Relaxed structures from a DFT study of these cases:
- the reaction In* + CH3SH(g) → In(SCH3)* + H* (on O) at a top In atom (originally bonded to 5 O) on bare bixbyite In2O3(111)
- a top In atom (originally bonded to 5 O) carrying 1 SCH3 (the surface has 1 H on its O atoms) on bare bixbyite In2O3(111)

They can include metastable forms and reference structures, such as a clean host or a free molecule. Learned potentials proposed many of the starting structures, and made any amorphous part.

A slab (CH4In48O72S), relaxed in r2SCAN+rVV10 with the first 40 atoms held:
126
Lattice="14.3236 0 0 -7.1618 12.4046 0 0 0 27.5" pbc="T T F"
O -0.072 6.263 6
O 1.769 9.211 6
O -1.705 9.331 6
O 3.417 6.011 6.369
O -3.668 6.436 6.37
O 0.243 12.359 6.369
O 10.505 0.03 6.508
O 8.788 2.981 6.468
O 1.933 3.287 6.508
O 5.347 3.3 6.468
O 7.343 6.12 6.468
O 9.039 9.083 6.508
In -0.003 8.268 6.784
In 6.966 1.944 6.857
In 9.152 5.06 6.857
In 5.36 5.396 6.857
In -1.804 5.543 6.966
In 3.259 8.071 6.965
In -1.463 11.191 6.966
In 10.611 2.016 7.104
In 3.6 2.203 7.105
In 1.517 5.307 7.093
In 7.267 8.181 7.105
In -3.327 8.433 7.094
In 1.802 11.065 7.093
In 0.326 2.225 7.333
In -5.4 11.005 7.333
In 5.066 11.575 7.333
O 1.904 0.682 7.372
O 12.775 1.308 7.37
O 6.798 10.41 7.373
O 5.116 0.781 7.595
O 11.085 4.04 7.595
O 5.277 7.579 7.595
O -0.346 4.232 7.854
O 3.665 9.989 7.854
O -3.326 10.585 7.854
O 1.596 7.308 8.069
O -1.633 7.364 8.07
O 0.03 10.133 8.069
O 7.247 2.183 8.943
O 5.475 5.054 8.949
O 8.809 5.156 8.954
O 10.527 1.812 9.233
O 3.476 2.373 9.228
O 7.482 8.198 9.233
O 1.928 4.867 9.344
O -3.919 8.303 9.378
O 1.98 11.646 9.361
O 0.308 1.987 9.474
O -5.601 11.176 9.483
O 5.283 11.684 9.473
In 5.354 1.279 9.749
In 10.522 3.995 9.74
In 12.584 1.36 9.802
In 5.576 7.119 9.783
In 6.852 10.208 9.801
In 2.038 0.865 9.906
In 0.023 4.13 9.979
In 7.178 4.125 9.964
In -3.594 10.349 9.982
In 3.573 10.333 9.968
In 3.821 4.292 10.127
In 1.75 6.902 10.132
In -2.05 7.439 10.118
In 0.307 10.448 10.115
In 8.719 1.138 10.182
In 8.963 6.981 10.19
O -0.334 6.241 10.482
O 1.878 9.005 10.461
O -1.579 9.536 10.481
O -1.939 3.404 10.555
O 5.183 9.041 10.57
O -3.277 12.399 10.629
O 6.826 0.051 10.709
O 10.84 5.881 10.713
O 3.797 6.453 10.759
O 5.591 3.069 10.954
O 8.887 3.212 10.984
O 7.106 6.065 10.982
O 12.767 0.994 11.882
O 7.14 10.504 11.853
O 1.598 1.034 11.991
O 0.296 3.965 12.14
O 3.325 4.123 12.145
O -3.845 10.099 12.107
O 3.501 10.678 12.092
O 9.059 0.681 12.336
O 9.188 7.486 12.351
O 1.491 6.972 12.47
In -0.345 6.032 12.627
O -1.922 7.583 12.579
In 2.094 9.075 12.598
In -1.768 9.666 12.614
O 0.363 10.255 12.573
In -1.608 3.01 12.746
In 7.064 0.068 12.838
In 10.698 6.08 12.84
In 5.337 9.557 12.84
In -3.831 12.274 12.887
In 11.071 0.183 12.96
In 5.197 3.185 13.037
In 3.578 6.123 12.988
In 8.627 9.466 12.985
In 7.169 12.339 13.05
In 1.898 2.894 13.134
In 8.953 2.866 13.082
In 7.319 6.305 13.086
O -1.967 4.982 13.443
O 3.797 8.195 13.411
O -1.877 11.584 13.449
O 6.996 2.119 13.488
O 8.966 4.961 13.475
O 5.535 5.243 13.486
O 10.908 2.244 13.575
O 6.916 8.308 13.587
O 3.709 1.829 13.652
O -5.475 11.353 13.938
O 5.416 11.457 13.912
O -0.025 1.974 14.07
S 2.163 4.875 14.89
H -0.153 1.998 15.025
H 4.397 4.532 15.777
C 3.393 4.267 16.107
H 3.313 3.187 16.204
H 3.189 4.743 17.063

A slab (CH4In48O72S), relaxed in r2SCAN+rVV10 with the first 40 atoms held:
126
Lattice="14.3236 0 0 -7.1618 12.4046 0 0 0 27.5" pbc="T T F"
O -0.072 6.263 6
O 1.769 9.211 6
O -1.705 9.331 6
O 3.417 6.011 6.369
O -3.668 6.436 6.37
O 0.243 12.359 6.369
O 10.505 0.03 6.508
O 8.788 2.981 6.468
O 1.933 3.287 6.508
O 5.347 3.3 6.468
O 7.343 6.12 6.468
O 9.039 9.083 6.508
In -0.003 8.268 6.784
In 6.966 1.944 6.857
In 9.152 5.06 6.857
In 5.36 5.396 6.857
In -1.804 5.543 6.966
In 3.259 8.071 6.965
In -1.463 11.191 6.966
In 10.611 2.016 7.104
In 3.6 2.203 7.105
In 1.517 5.307 7.093
In 7.267 8.181 7.105
In -3.327 8.433 7.094
In 1.802 11.065 7.093
In 0.326 2.225 7.333
In -5.4 11.005 7.333
In 5.066 11.575 7.333
O 1.904 0.682 7.372
O 12.775 1.308 7.37
O 6.798 10.41 7.373
O 5.116 0.781 7.595
O 11.085 4.04 7.595
O 5.277 7.579 7.595
O -0.346 4.232 7.854
O 3.665 9.989 7.854
O -3.326 10.585 7.854
O 1.596 7.308 8.069
O -1.633 7.364 8.07
O 0.03 10.133 8.069
O 7.245 2.185 8.941
O 5.45 5.052 8.959
O 8.811 5.156 8.953
O 10.524 1.814 9.232
O 3.49 2.371 9.229
O 7.475 8.204 9.241
O 1.927 4.866 9.357
O -3.924 8.296 9.365
O 1.978 11.649 9.361
O 0.312 1.987 9.481
O -5.596 11.177 9.487
O 5.282 11.68 9.467
In 5.365 1.275 9.733
In 12.581 1.361 9.824
In 10.534 3.991 9.752
In 5.563 7.114 9.793
In 6.852 10.219 9.83
In 2.048 0.87 9.895
In 7.178 4.132 9.943
In -0.004 4.143 9.976
In -3.591 10.332 9.961
In 3.578 10.341 9.971
In 1.74 6.902 10.138
In -2.06 7.44 10.114
In 0.31 10.448 10.109
In 8.725 1.143 10.184
In 3.795 4.27 10.17
In 8.956 6.981 10.189
O -0.343 6.272 10.467
O 1.881 9.01 10.461
O -1.576 9.537 10.48
O -1.938 3.398 10.577
O 5.178 9.034 10.585
O -3.25 12.374 10.598
O 6.83 0.052 10.705
O 10.829 5.887 10.714
O 3.79 6.405 10.808
O 5.598 3.067 10.951
O 8.875 3.216 10.984
O 7.096 6.06 10.984
O 12.739 0.963 11.875
O 7.13 10.565 11.88
O 1.763 1.067 11.998
O 0.31 4.067 12.095
O -3.851 10.067 12.085
O 3.485 10.693 12.091
O 3.346 3.991 12.234
O 9.041 0.693 12.346
O 9.177 7.49 12.353
O 1.483 6.993 12.461
In -0.367 6.057 12.621
O -1.94 7.593 12.586
In 2.094 9.088 12.599
In -1.765 9.665 12.611
O 0.35 10.265 12.592
In 7.062 0.069 12.826
In -1.541 2.972 12.847
In 10.689 6.066 12.843
In -3.859 12.185 12.786
In 5.33 9.593 12.86
In 11.07 0.193 12.978
In 5.268 3.268 13.011
In 3.557 6.136 13.011
In 8.597 9.48 12.98
In 8.963 2.869 13.082
In 7.327 6.336 13.082
In 0.002 0.027 13.168
In 1.742 2.922 13.19
O -1.977 4.982 13.435
O 3.794 8.212 13.417
O -1.909 11.612 13.43
O 6.976 2.127 13.51
O 8.943 4.964 13.478
O 5.53 5.292 13.504
O 10.897 2.247 13.58
O 6.905 8.326 13.59
O 3.819 1.798 13.848
O -5.455 11.353 13.939
O 5.395 11.458 13.944
O 0.013 1.999 13.978
H 4.069 1.523 14.739
S 2.118 4.976 14.874
H 4.271 4.321 15.806
C 3.263 4.457 16.198
H 2.899 3.536 16.648
H 3.287 5.241 16.954

A slab (CH4In48O72S), relaxed in r2SCAN+rVV10 with the first 40 atoms held:
126
Lattice="14.3236 0 0 -7.1618 12.4046 0 0 0 27.5" pbc="T T F"
O -0.072 6.263 6
O 1.769 9.211 6
O -1.705 9.331 6
O 3.417 6.011 6.369
O -3.668 6.436 6.37
O 0.243 12.359 6.369
O 10.505 0.03 6.508
O 8.788 2.981 6.468
O 1.933 3.287 6.508
O 5.347 3.3 6.468
O 7.343 6.12 6.468
O 9.039 9.083 6.508
In -0.003 8.268 6.784
In 6.966 1.944 6.857
In 9.152 5.06 6.857
In 5.36 5.396 6.857
In -1.804 5.543 6.966
In 3.259 8.071 6.965
In -1.463 11.191 6.966
In 10.611 2.016 7.104
In 3.6 2.203 7.105
In 1.517 5.307 7.093
In 7.267 8.181 7.105
In -3.327 8.433 7.094
In 1.802 11.065 7.093
In 0.326 2.225 7.333
In -5.4 11.005 7.333
In 5.066 11.575 7.333
O 1.904 0.682 7.372
O 12.775 1.308 7.37
O 6.798 10.41 7.373
O 5.116 0.781 7.595
O 11.085 4.04 7.595
O 5.277 7.579 7.595
O -0.346 4.232 7.854
O 3.665 9.989 7.854
O -3.326 10.585 7.854
O 1.596 7.308 8.069
O -1.633 7.364 8.07
O 0.03 10.133 8.069
O 7.245 2.185 8.941
O 5.45 5.052 8.959
O 8.811 5.157 8.953
O 10.523 1.814 9.231
O 3.49 2.371 9.229
O 7.475 8.204 9.241
O 1.927 4.866 9.357
O -3.924 8.297 9.366
O 1.978 11.648 9.361
O 0.312 1.986 9.481
O -5.596 11.177 9.487
O 5.282 11.68 9.467
In 5.365 1.274 9.734
In 12.581 1.361 9.824
In 10.533 3.991 9.752
In 5.564 7.114 9.793
In 6.852 10.22 9.831
In 2.048 0.87 9.895
In 7.178 4.133 9.943
In -0.004 4.143 9.975
In -3.591 10.333 9.962
In 3.578 10.341 9.971
In 1.74 6.902 10.138
In -2.06 7.44 10.115
In 0.31 10.447 10.108
In 8.724 1.143 10.184
In 3.795 4.27 10.17
In 8.956 6.981 10.189
O -0.343 6.272 10.467
O 1.881 9.01 10.461
O -1.576 9.537 10.481
O -1.939 3.398 10.576
O 5.179 9.035 10.585
O -3.25 12.374 10.598
O 6.83 0.052 10.705
O 10.829 5.888 10.714
O 3.791 6.406 10.807
O 5.597 3.067 10.951
O 8.875 3.216 10.984
O 7.096 6.06 10.985
O 12.737 0.962 11.874
O 7.131 10.566 11.881
O 1.762 1.067 11.997
O 0.309 4.064 12.092
O -3.852 10.069 12.086
O 3.485 10.691 12.092
O 3.348 3.995 12.236
O 9.041 0.692 12.345
O 9.178 7.489 12.354
O 1.484 6.991 12.461
In -0.366 6.055 12.621
O -1.939 7.592 12.587
In 2.094 9.087 12.6
In -1.766 9.665 12.611
O 0.35 10.264 12.594
In 7.063 0.067 12.825
In -1.542 2.971 12.847
In 10.69 6.066 12.842
In -3.859 12.187 12.788
In 5.33 9.591 12.86
In 11.069 0.192 12.978
In 5.27 3.27 13.011
In 3.558 6.135 13.011
In 8.598 9.481 12.981
In 8.964 2.869 13.081
In 7.328 6.336 13.082
In 0.002 0.027 13.167
In 1.74 2.922 13.19
O -1.976 4.982 13.435
O 3.794 8.21 13.42
O -1.909 11.612 13.43
O 6.977 2.126 13.508
O 8.944 4.964 13.478
O 5.533 5.292 13.51
O 10.897 2.246 13.581
O 6.905 8.327 13.592
O 3.816 1.799 13.846
O -5.454 11.355 13.941
O 5.395 11.456 13.944
O 0.011 1.998 13.977
H 4.061 1.525 14.739
S 2.097 4.976 14.869
H 4.219 4.289 15.855
C 3.2 4.423 16.215
H 2.818 3.492 16.627
H 3.201 5.184 16.991

A slab (CH4In48O72S), relaxed in r2SCAN+rVV10 with the first 40 atoms held:
126
Lattice="14.3236 0 0 -7.1618 12.4046 0 0 0 27.5" pbc="T T F"
O -0.072 6.263 6
O 1.769 9.211 6
O -1.705 9.331 6
O 3.417 6.011 6.369
O -3.668 6.436 6.37
O 0.243 12.359 6.369
O 10.505 0.03 6.508
O 8.788 2.981 6.468
O 1.933 3.287 6.508
O 5.347 3.3 6.468
O 7.343 6.12 6.468
O 9.039 9.083 6.508
In -0.003 8.268 6.784
In 6.966 1.944 6.857
In 9.152 5.06 6.857
In 5.36 5.396 6.857
In -1.804 5.543 6.966
In 3.259 8.071 6.965
In -1.463 11.191 6.966
In 10.611 2.016 7.104
In 3.6 2.203 7.105
In 1.517 5.307 7.093
In 7.267 8.181 7.105
In -3.327 8.433 7.094
In 1.802 11.065 7.093
In 0.326 2.225 7.333
In -5.4 11.005 7.333
In 5.066 11.575 7.333
O 1.904 0.682 7.372
O 12.775 1.308 7.37
O 6.798 10.41 7.373
O 5.116 0.781 7.595
O 11.085 4.04 7.595
O 5.277 7.579 7.595
O -0.346 4.232 7.854
O 3.665 9.989 7.854
O -3.326 10.585 7.854
O 1.596 7.308 8.069
O -1.633 7.364 8.07
O 0.03 10.133 8.069
O 7.196 2.212 8.973
O 5.439 5.039 8.975
O 8.804 5.141 8.953
O 10.515 1.813 9.23
O 3.487 2.389 9.247
O 7.489 8.214 9.227
O 1.935 4.853 9.396
O -3.913 8.294 9.353
O 1.976 11.643 9.359
O 0.307 1.993 9.467
O -5.596 11.144 9.468
O 5.278 11.681 9.466
In 2.045 0.832 9.81
In 5.348 1.313 9.784
In 12.578 1.363 9.823
In 10.518 3.99 9.751
In 5.595 7.114 9.762
In 6.845 10.216 9.822
In -0.013 4.145 9.967
In 7.144 4.135 10.009
In -3.581 10.328 9.957
In 3.576 10.334 9.971
In 1.736 6.907 10.115
In -2.051 7.444 10.114
In 0.306 10.458 10.112
In 8.716 1.145 10.188
In 8.974 6.976 10.165
In 3.797 4.268 10.26
O -0.314 6.292 10.484
O 1.867 8.994 10.488
O -1.57 9.533 10.481
O -1.943 3.406 10.571
O 5.175 9.02 10.578
O -3.257 12.37 10.578
O 6.826 0.061 10.702
O 10.85 5.889 10.708
O 3.781 6.444 10.729
O 8.868 3.219 10.986
O 7.13 6.09 10.954
O 5.499 3.124 11.1
O 1.658 0.945 11.87
O 12.727 0.973 11.874
O 7.117 10.564 11.864
O 0.311 4.061 12.084
O -3.851 10.052 12.073
O 3.498 10.687 12.082
O 9.064 0.674 12.317
O 9.202 7.504 12.336
O 3.239 4.182 12.451
In -0.344 6.061 12.621
O 1.531 6.969 12.596
O -1.918 7.592 12.584
In 2.084 9.12 12.623
In -1.759 9.667 12.614
O 0.352 10.274 12.589
In 7.06 0.089 12.83
In -1.548 2.975 12.847
In 10.712 6.072 12.837
In -3.877 12.148 12.774
In 3.662 6.284 12.86
In 5.343 9.617 12.859
In 11.058 0.201 12.971
In 1.739 2.764 12.963
In 8.598 9.486 12.972
In 8.968 2.875 13.09
In 7.383 6.385 13.059
In 14.308 0.01 13.154
In 5.264 3.352 13.29
O 5.543 5.477 13.316
O -1.946 4.99 13.443
O -1.905 11.601 13.403
O 7.024 2.116 13.452
O 8.97 4.981 13.455
O 3.788 8.274 13.468
O 10.901 2.259 13.582
O 6.916 8.36 13.593
O 3.573 1.703 13.66
O 0.053 2.016 13.942
O -5.479 11.345 13.927
O 5.383 11.477 13.945
H 3.77 1.771 14.622
H 2.862 4.618 15.377
H 4.265 5.688 15.688
S 4.935 3.356 15.785
C 3.775 4.753 15.967
H 3.481 4.815 17.014
